Relaxed crystal structures

NaAsTe2 (C2/c), relaxed in r2SCAN+rVV10:
{"group": "C2/c", "cell": {"a": 8.473, "b": 9.167, "c": 7.365, "beta": 121.66}, "sites": [["Na", "4e", 0, 0.6376, 0.25], ["As", "4e", 0, 0.0732, 0.25], ["Te", "8f", 0.2285, 0.8959, 0.2192]]}
